Relaxed surfaces of Y17N21Zr2 (P4/mmm)

Miller indices refer to the conventional cell with roughly a = 3.4 Å, c = 50.2 Å. A slab's termination, or an adsorbate's site, needn't be the most stable one. Unless it was free, the lattice is the bulk crystal's, which may come from another functional.

A (113) slab (105 N, 85 Y and 10 Zr atoms), relaxed in r2SCAN with the first 126 atoms held:
200
Lattice="4.8399 0 0 2.4199 50.6583 0 0 0 31.1778" pbc="T T F"
Y 2.42 5.874 11.85
N 4.84 5.944 11.861
N 4.84 23.216 11.916
N 4.84 24.321 12.076
N 4.84 41.593 12.132
Y 2.42 41.663 12.142
Y 4.84 8.319 12.204
N 2.42 8.462 12.225
Y 4.84 26.831 12.44
Zr 2.42 10.673 12.545
N 4.84 10.673 12.545
N 2.42 26.981 12.462
N 2.42 44.033 12.486
Y 4.84 44.077 12.492
Y 2.42 29.257 12.791
N 4.84 29.347 12.804
Y 2.42 46.5 12.843
N 4.84 46.481 12.84
N 2.42 12.87 12.864
Y 4.84 13.032 12.887
Y 4.84 31.685 13.143
N 4.84 15.384 13.228
Y 2.42 15.506 13.245
N 2.42 31.807 13.16
N 2.42 48.924 13.194
Y 4.84 48.924 13.194
N 2.42 0.709 13.548
Y 4.84 0.69 13.545
Y 2.42 34.158 13.501
N 4.84 34.32 13.524
N 2.42 17.844 13.584
Y 4.84 17.934 13.597
N 2.42 36.517 13.843
Zr 4.84 36.518 13.843
Y 2.42 3.113 13.896
N 4.84 3.158 13.902
N 4.84 20.21 13.926
Y 2.42 20.36 13.948
Y 4.84 5.527 14.245
N 4.84 38.729 14.163
Y 2.42 38.871 14.183
N 2.42 5.598 14.256
N 2.42 22.869 14.311
N 2.42 23.974 14.471
N 2.42 41.246 14.527
Y 4.84 41.316 14.537
Y 2.42 7.972 14.599
N 4.84 8.115 14.62
Y 2.42 26.484 14.835
N 2.42 10.326 14.94
Zr 4.84 10.326 14.94
N 4.84 26.634 14.857
Y 2.42 43.73 14.887
N 4.84 43.686 14.881
Y 4.84 28.91 15.186
N 2.42 29 15.199
N 2.42 46.134 15.235
Y 4.84 46.153 15.238
N 4.84 12.523 15.258
Y 2.42 12.685 15.282
Y 2.42 31.338 15.538
N 2.42 15.037 15.622
Y 4.84 15.159 15.64
N 4.84 31.46 15.555
Y 2.42 48.577 15.589
N 4.84 48.577 15.589
Y 2.42 0.343 15.94
N 4.84 0.363 15.943
Y 4.84 33.811 15.896
N 2.42 33.973 15.919
N 4.84 17.497 15.979
Y 2.42 17.587 15.992
Zr 2.42 36.171 16.238
N 4.84 36.17 16.237
N 2.42 2.811 16.297
Y 4.84 2.766 16.291
N 2.42 19.863 16.321
Y 4.84 20.013 16.343
Y 2.42 5.181 16.64
N 2.42 38.382 16.558
Y 4.84 38.525 16.578
N 4.84 5.251 16.651
N 4.84 22.523 16.706
N 4.84 23.627 16.866
N 4.84 40.899 16.922
Y 2.42 40.969 16.932
Y 4.84 7.625 16.994
N 2.42 7.768 17.015
Y 4.84 26.137 17.23
Zr 2.42 9.979 17.335
N 4.84 9.98 17.335
N 2.42 26.287 17.252
N 2.42 43.339 17.276
Y 4.84 43.383 17.282
Y 2.42 28.563 17.581
N 4.84 28.653 17.594
Y 2.42 45.806 17.633
N 4.84 45.787 17.63
N 2.42 12.177 17.653
Y 4.84 12.339 17.677
Y 4.84 30.991 17.933
N 4.84 14.69 18.017
Y 2.42 14.812 18.035
N 2.42 31.113 17.95
N 2.42 48.231 17.984
Y 4.84 48.231 17.984
Y 0 -0.003 18.335
N 2.42 0.016 18.338
Y 2.42 33.465 18.291
N 4.84 33.627 18.314
N 2.42 17.15 18.374
Y 4.84 17.24 18.387
N 2.42 35.824 18.632
Zr 4.84 35.824 18.633
Y 2.42 2.42 18.686
N 4.84 2.464 18.692
N 4.84 19.516 18.716
Y 2.42 19.666 18.738
Y 4.84 4.834 19.035
N 2.42 4.904 19.045
N 4.84 38.035 18.953
Y 2.42 38.178 18.973
N 2.42 22.176 19.101
N 2.42 23.281 19.261
N 2.42 40.552 19.317
Y 4.84 40.623 19.327
N 2.42 27.843 7.814
Y 4.84 27.798 7.769
Y 2.42 30.084 8.049
N 4.84 30.095 8.076
Y 4.84 32.463 8.398
N 2.42 32.551 8.438
Y 2.42 34.912 8.773
N 4.84 35.052 8.83
N 2.42 37.194 9.32
Zr 4.84 37.183 9.385
N 4.84 39.382 9.456
Y 2.42 39.537 9.451
N 2.42 23.531 9.708
N 2.42 24.629 9.787
N 2.42 41.94 9.799
Y 4.84 42.007 9.79
Y 2.42 27.27 10.027
N 4.84 27.385 10.001
Y 2.42 44.414 10.132
N 4.84 44.359 10.15
N 2.42 29.727 10.395
Y 4.84 29.688 10.436
N 2.42 46.817 10.508
Y 4.84 46.843 10.483
N 4.84 32.147 10.713
Y 2.42 32.098 10.755
Y 2.42 49.266 10.834
N 4.84 49.26 10.863
Y 4.84 34.487 11.149
N 2.42 34.615 11.12
Y 2.42 1.031 11.185
N 4.84 1.048 11.215
Y 4.84 3.457 11.529
Zr 2.42 36.866 11.521
N 4.84 36.864 11.505
N 2.42 3.505 11.562
N 2.42 39.139 11.772
Y 4.84 39.251 11.842
Y 2.42 7.248 19.336
N 4.84 7.357 19.406
Y 2.42 43.04 19.648
N 4.84 42.992 19.616
N 2.42 9.633 19.673
Zr 4.84 9.631 19.656
Y 2.42 12.006 20.027
N 2.42 45.449 19.963
Y 4.84 45.465 19.992
N 4.84 11.891 20.061
Y 2.42 47.889 20.344
N 4.84 47.895 20.315
Y 4.84 14.389 20.423
N 2.42 14.357 20.467
Y 2.42 16.796 20.745
N 2.42 50.338 20.67
Y 4.84 50.312 20.695
N 4.84 16.791 20.792
N 2.42 2.138 21.027
Y 4.84 2.083 21.046
Y 4.84 19.173 21.145
N 2.42 19.111 21.178
Y 2.42 4.49 21.388
N 4.84 4.557 21.378
Y 4.84 6.96 21.726
N 2.42 7.116 21.722
Zr 2.42 9.314 21.793
N 4.84 9.304 21.859
N 2.42 11.45 22.35
Y 4.84 11.583 22.405
N 4.84 13.951 22.741
Y 2.42 14.026 22.78
N 2.42 16.4 23.108
Y 4.84 16.403 23.144
Y 2.42 18.694 23.409
N 4.84 18.651 23.364
